Relaxed structures: Cmcm MgTi2O5(110) on Fm-3m SrSe(100)

2 cells of MgTi2O5(110) on 5 of SrSe(100), with [1-10] along [01-3]; the film is strained by −0.9% and −4.9% in the plane and +3.2% along its normal. The learned potential PET-MAD placed the film on the substrate, for up to three pairs of terminations. DFT then relaxed up to 6 Å on each side of the interface, with the rest of the substrate held and the rest of the film rigid, and the same atoms of each slab alone.

The interface (24 Mg, 120 O, 30 Se, 30 Sr and 48 Ti atoms), relaxed in r2SCAN+rVV10:
252
Lattice="4.4203 8.8405 0 -8.8405 4.4203 0 0 0 51.2" pbc="T T F"
Se 0.001 0.004 6.545
Se -4.42 4.425 6.545
Se 0.001 4.425 6.545
Se -4.42 8.845 6.545
Se 0.001 8.845 6.545
Sr -2.209 2.214 6.626
Sr -6.629 6.634 6.626
Sr -2.209 6.634 6.626
Sr 2.212 6.634 6.626
Sr -2.209 11.054 6.626
Se -2.21 2.214 9.689
Sr -8.835 4.425 9.664
Sr -4.415 4.425 9.664
Sr 0.005 4.425 9.664
Se -6.63 6.634 9.689
Se -2.21 6.634 9.689
Se 2.211 6.634 9.689
Sr -4.415 8.845 9.664
Sr 0.005 8.845 9.664
Se -2.21 11.054 9.689
Se 0 0 12.8
Sr -2.21 2.21 12.8
Se -4.42 4.42 12.8
Se 0 4.42 12.8
Sr -6.63 6.63 12.8
Sr -2.21 6.63 12.8
Sr 2.21 6.63 12.8
Se -4.42 8.841 12.8
Se 0 8.841 12.8
Sr -2.21 11.051 12.8
Sr 0 0 15.925
Se -2.21 2.21 15.925
Sr -4.42 4.42 15.925
Sr 0 4.42 15.925
Se -6.63 6.63 15.925
Se -2.21 6.63 15.925
Se 2.21 6.63 15.925
Sr -4.42 8.841 15.925
Sr 0 8.841 15.925
Se -2.21 11.051 15.925
Sr -2.179 2.24 19.022
Se -4.479 4.402 19.015
Sr -2.19 6.608 18.996
Se -4.458 8.807 19.032
Se -8.836 4.424 19.074
Se 0.04 4.433 19.093
Sr -6.675 6.639 19.067
Sr 2.221 6.632 19.067
Se 0.027 8.854 19.058
Sr -2.25 11.007 19.057
Sr -4.465 4.304 22.025
Se -2.236 6.544 21.951
Se -2.193 2.299 22.058
Sr -4.422 8.725 22.14
Sr 0.005 0.008 22.235
Se 2.367 6.702 22.249
Sr -0.038 8.947 22.159
Se -2.3 10.935 22.192
Sr 0.056 4.54 22.443
Se -6.727 6.652 22.414
O -0.675 0.974 24.504
O -4.318 2.955 24.515
O 1.157 5.537 24.613
Mg -2.135 2.783 24.677
O -1.968 7.314 24.748
O -4.402 9.262 24.685
O -6.56 4.778 24.892
O -0.449 9.18 24.902
O -0.263 3.389 25.019
Ti -7.829 6.192 25.079
Ti 3 6.252 25.07
Mg 0.045 7.239 25.118
Ti -2.563 9.08 25.187
O -2.708 4.629 25.324
Ti -4.738 4.637 25.368
O 1.864 7.816 25.428
O -4.607 11.859 25.665
O -4.387 6.349 25.848
O -6.862 7.464 25.935
Ti -0.2 10.634 25.968
O -2.12 10.661 25.958
Ti 0.721 4.507 26.084
Ti -2.476 6.208 26.149
Ti 3.074 9.005 26.067
O -2.668 1.64 26.301
Mg -5.06 8.078 26.398
Mg -2.869 12.39 26.413
O -0.536 5.993 26.532
O 2.649 5.391 26.708
O 0.471 0.947 26.75
O -2.969 8.29 26.813
O -5.064 3.745 26.863
O 0.722 4.327 28.105
O -2.64 6.027 28.12
O 2.938 8.764 28.062
O -0.33 10.378 28.055
Mg -2.692 1.655 28.396
O -7.198 3.678 28.423
O -5.013 8.119 28.431
Mg -0.483 6.069 28.501
Ti 0.356 0.747 28.699
Ti 2.543 5.173 28.7
Ti -3.052 7.992 28.734
Ti -5.225 3.531 28.777
O -0.904 2.234 29.003
O 1.304 6.664 29.032
O -1.099 7.852 29.027
O -3.29 3.425 29.06
O -4.962 5.16 29.435
O -7.367 6.359 29.415
O -2.736 9.601 29.422
O -5.157 10.795 29.378
Ti 0.214 3.422 29.734
Ti 2.428 7.865 29.734
Ti -0.783 9.463 29.709
Ti -3.011 5.052 29.752
O -1.058 4.921 30.029
Mg -5.577 6.935 29.971
O 1.152 9.341 30.029
Mg -3.367 11.355 29.971
O 2.058 4.268 30.343
O 4.269 8.689 30.343
O -3.462 7.045 30.35
O -1.252 11.466 30.35
O 0.154 3.21 31.694
O -3.166 4.86 31.685
O 2.364 7.63 31.694
O -0.956 9.28 31.685
O -5.573 6.976 32.005
O -3.363 11.396 32.005
Mg -1.051 4.965 32.064
Mg 1.159 9.385 32.064
Ti 1.985 4.05 32.273
Ti -3.612 6.861 32.275
Ti 4.195 8.47 32.273
Ti -1.402 11.281 32.275
O -1.467 1.128 32.601
O 0.743 5.548 32.601
O -3.895 2.293 32.655
O -1.685 6.713 32.655
O -5.509 4.051 32.975
O -7.942 5.213 33.029
O -3.299 8.471 32.975
O -5.732 9.633 33.029
Ti -0.342 2.284 33.358
Ti -3.583 3.904 33.353
Ti 1.868 6.704 33.358
Ti -1.372 8.324 33.353
O -1.628 3.782 33.624
Mg -6.146 5.796 33.566
O 0.582 8.203 33.624
Mg -3.936 10.217 33.566
O 1.489 3.13 33.938
O -4.031 5.907 33.946
O 3.699 7.55 33.938
O -1.821 10.327 33.946
O -0.415 2.071 35.289
O -3.735 3.721 35.28
O 1.795 6.492 35.289
O -1.525 8.142 35.28
O -6.142 5.838 35.601
O -3.932 10.258 35.601
Mg -1.62 3.826 35.66
Mg 0.59 8.246 35.66
Ti 1.416 2.911 35.868
Ti -4.182 5.723 35.87
Ti 3.626 7.332 35.868
Ti -1.972 10.143 35.87
O 0.174 4.41 36.196
O 2.384 8.83 36.196
O -2.255 5.574 36.25
O -0.045 9.995 36.25
O -3.868 7.332 36.57
O -6.301 8.494 36.625
O -1.658 11.752 36.57
O -4.091 12.914 36.625
Ti -4.152 2.765 36.948
Ti -1.942 7.186 36.948
Ti -0.911 1.145 36.953
Ti 1.299 5.566 36.953
O -2.197 2.644 37.219
Mg -6.715 4.658 37.161
O 0.013 7.064 37.219
Mg -4.505 9.078 37.161
O 0.92 1.991 37.533
O -4.601 4.768 37.541
O 3.13 6.411 37.533
O -2.391 9.188 37.541
O -0.984 0.933 38.884
O -4.304 2.583 38.875
O 1.226 5.353 38.884
O -2.094 7.003 38.875
O -6.712 4.699 39.196
O -4.501 9.119 39.196
Mg -2.189 2.687 39.255
Mg 0.021 7.108 39.255
Ti 0.847 1.773 39.464
Ti -4.751 4.584 39.466
Ti 3.057 6.193 39.464
Ti -2.541 9.004 39.466
O -0.399 3.264 39.775
O -2.812 4.461 39.796
O 1.811 7.685 39.775
O -0.602 8.881 39.796
O -4.465 6.199 40.165
O -6.867 7.388 40.177
O -2.255 10.619 40.165
O -4.657 11.808 40.177
Ti 0.735 4.451 40.488
Ti -2.526 6.086 40.481
Ti 2.945 8.871 40.488
Ti -0.316 10.507 40.481
O -2.771 1.524 40.793
O -0.561 5.944 40.793
Mg -5.075 7.974 40.776
Mg -2.865 12.395 40.776
O 0.333 0.871 41.134
O -5.161 3.614 41.135
O 2.543 5.291 41.134
O -2.951 8.034 41.135
O 0.579 4.209 42.425
O -2.637 5.814 42.423
O 2.789 8.629 42.425
O -0.426 10.234 42.423
Mg -2.732 1.613 42.818
Mg -0.522 6.033 42.818
O -5.071 7.992 42.787
O -2.861 12.413 42.787
Ti 0.273 0.623 43.172
Ti -5.326 3.421 43.163
Ti 2.483 5.043 43.172
Ti -3.116 7.841 43.163
O -0.958 2.108 43.406
O -3.404 3.322 43.429
O 1.252 6.528 43.406
O -1.194 7.742 43.429
Ti 0.165 3.421 44.003
O -5.071 4.987 43.96
Ti -3.025 5.018 44.002
O -7.481 6.187 43.995
Ti 2.375 7.841 44.003
O -2.861 9.407 43.96
Ti -0.815 9.438 44.002
O -5.271 10.607 43.995
Mg -5.65 6.828 44.31
Mg -3.44 11.248 44.31
O -1.191 4.692 44.451
O 1.019 9.112 44.451
O 1.884 4.055 44.656
O -3.554 6.768 44.654
O 4.094 8.476 44.656
O -1.344 11.188 44.654

The strained slab of Cmcm MgTi2O5(110) alone (24 Mg, 120 O and 48 Ti atoms), relaxed in r2SCAN+rVV10:
192
Lattice="4.4203 8.8405 0 -8.8405 4.4203 0 0 0 33.6" pbc="T T F"
O -0.82 1.139 6.753
O -4.233 2.848 6.755
O 1.39 5.559 6.754
O -2.023 7.268 6.755
O -6.593 4.913 6.973
O -4.383 9.334 6.972
Mg -2.129 2.789 7.092
Mg 0.081 7.209 7.092
O -0.301 3.429 7.41
Ti -4.757 4.6 7.415
O -2.713 4.634 7.422
Ti -7.944 6.193 7.415
O 1.91 7.849 7.407
Ti -2.547 9.02 7.414
O -0.503 9.054 7.423
Ti -5.735 10.613 7.414
O -4.376 6.292 8.004
O -6.823 7.512 8.011
O -2.165 10.713 8.003
O -4.613 11.931 8.013
Ti 0.786 4.572 8.231
Ti -2.454 6.193 8.235
Ti 2.997 8.992 8.23
Ti -0.243 10.614 8.235
O -2.711 1.626 8.618
O -0.501 6.047 8.618
Mg -5.046 8.01 8.598
Mg -2.835 12.43 8.598
O 0.484 0.988 8.989
O -5.141 3.803 8.989
O 2.694 5.408 8.989
O -2.931 8.223 8.989
O 0.719 4.328 10.274
O -2.608 6 10.277
O 2.929 8.748 10.274
O -0.398 10.421 10.277
Mg -2.704 1.645 10.629
O -7.212 3.678 10.622
Mg -0.494 6.065 10.629
O -5.002 8.098 10.622
Ti 0.335 0.741 10.938
Ti -5.251 3.535 10.937
Ti 2.545 5.161 10.938
Ti -3.041 7.955 10.937
O -0.917 2.229 11.22
O -3.306 3.425 11.228
O 1.293 6.649 11.22
O -1.096 7.845 11.228
O -4.963 5.161 11.611
O -7.378 6.357 11.624
O -2.753 9.581 11.611
O -5.168 10.778 11.624
Ti 0.2 3.437 11.916
Ti -3.016 5.042 11.922
Ti 2.41 7.857 11.915
Ti -0.806 9.463 11.922
O -1.066 4.914 12.223
Mg -5.585 6.928 12.165
O 1.144 9.334 12.223
Mg -3.374 11.348 12.165
O 2.05 4.261 12.536
O -3.47 7.038 12.544
O 4.261 8.681 12.536
O -1.26 11.459 12.544
O 0.146 3.203 13.888
O -3.174 4.853 13.879
O 2.357 7.623 13.888
O -0.964 9.273 13.879
O -5.581 6.969 14.199
O -3.371 11.389 14.199
Mg -1.059 4.958 14.258
Mg 1.152 9.378 14.258
Ti 1.977 4.043 14.467
Ti -3.62 6.854 14.469
Ti 4.187 8.463 14.467
Ti -1.41 11.274 14.469
O -1.475 1.121 14.795
O -3.903 2.286 14.849
O 0.736 5.541 14.795
O -1.693 6.706 14.849
O -5.517 4.043 15.169
O -7.95 5.205 15.223
O -3.307 8.464 15.169
O -5.74 9.626 15.223
Ti -3.59 3.897 15.547
Ti -1.38 8.317 15.547
Ti -0.35 2.277 15.552
Ti 1.86 6.697 15.552
O -1.636 3.775 15.818
Mg -6.154 5.789 15.76
O 0.575 8.196 15.818
Mg -3.944 10.21 15.76
O 1.481 3.123 16.132
O -4.039 5.9 16.139
O 3.691 7.543 16.132
O -1.829 10.32 16.139
O -0.423 2.064 17.483
O -3.743 3.714 17.474
O 1.787 6.484 17.483
O -1.533 8.135 17.474
O -6.15 5.83 17.795
O -3.94 10.251 17.795
Mg -1.628 3.819 17.853
Mg 0.582 8.239 17.853
Ti 1.408 2.904 18.062
Ti -4.19 5.715 18.064
Ti 3.618 7.324 18.062
Ti -1.98 10.136 18.064
O 0.166 4.403 18.39
O -2.263 5.567 18.444
O 2.376 8.823 18.39
O -0.052 9.988 18.444
O -3.876 7.325 18.764
O -6.309 8.487 18.819
O -1.666 11.745 18.764
O -4.099 12.907 18.819
Ti -0.919 1.138 19.147
Ti -4.16 2.758 19.142
Ti 1.291 5.559 19.147
Ti -1.95 7.179 19.142
O -2.205 2.637 19.413
Mg -6.723 4.651 19.355
O 0.005 7.057 19.413
Mg -4.513 9.071 19.355
O 0.912 1.984 19.727
O -4.609 4.761 19.735
O 3.122 6.404 19.727
O -2.398 9.181 19.735
O -0.992 0.925 21.078
O -4.312 2.576 21.069
O 1.218 5.346 21.078
O -2.102 6.996 21.069
Mg -2.197 2.68 21.449
O -6.719 4.692 21.39
Mg 0.013 7.101 21.449
O -4.509 9.112 21.39
Ti 0.839 1.766 21.657
Ti -4.759 4.577 21.66
Ti 3.049 6.186 21.657
Ti -2.549 8.997 21.66
O -0.407 3.257 21.969
O -2.82 4.454 21.99
O 1.804 7.678 21.969
O -0.61 8.874 21.99
O -4.473 6.191 22.359
O -6.875 7.381 22.371
O -2.263 10.612 22.359
O -4.665 11.801 22.371
Ti 0.727 4.444 22.682
Ti -2.534 6.079 22.675
Ti 2.937 8.864 22.682
Ti -0.324 10.499 22.675
O -2.779 1.517 22.987
O -0.568 5.937 22.987
Mg -5.083 7.967 22.97
Mg -2.873 12.387 22.97
O 0.325 0.864 23.328
O -5.169 3.607 23.329
O 2.535 5.284 23.328
O -2.959 8.027 23.329
O 0.571 4.202 24.619
O -2.644 5.807 24.617
O 2.781 8.622 24.619
O -0.434 10.227 24.617
Mg -2.74 1.606 25.012
Mg -0.53 6.026 25.012
O -5.079 7.985 24.981
O -2.869 12.405 24.981
Ti 0.265 0.616 25.366
Ti -5.334 3.413 25.357
Ti 2.475 5.036 25.366
Ti -3.124 7.834 25.357
O -0.966 2.101 25.6
O -3.412 3.315 25.623
O 1.244 6.521 25.6
O -1.202 7.735 25.623
Ti 0.157 3.414 26.197
O -5.079 4.98 26.154
Ti -3.033 5.011 26.196
O -7.488 6.179 26.189
Ti 2.367 7.834 26.197
O -2.868 9.4 26.154
Ti -0.823 9.431 26.196
O -5.278 10.6 26.189
Mg -5.658 6.821 26.504
Mg -3.448 11.241 26.504
O -1.199 4.685 26.645
O 1.011 9.105 26.645
O 1.876 4.048 26.849
O -3.562 6.761 26.848
O 4.086 8.469 26.849
O -1.352 11.181 26.848
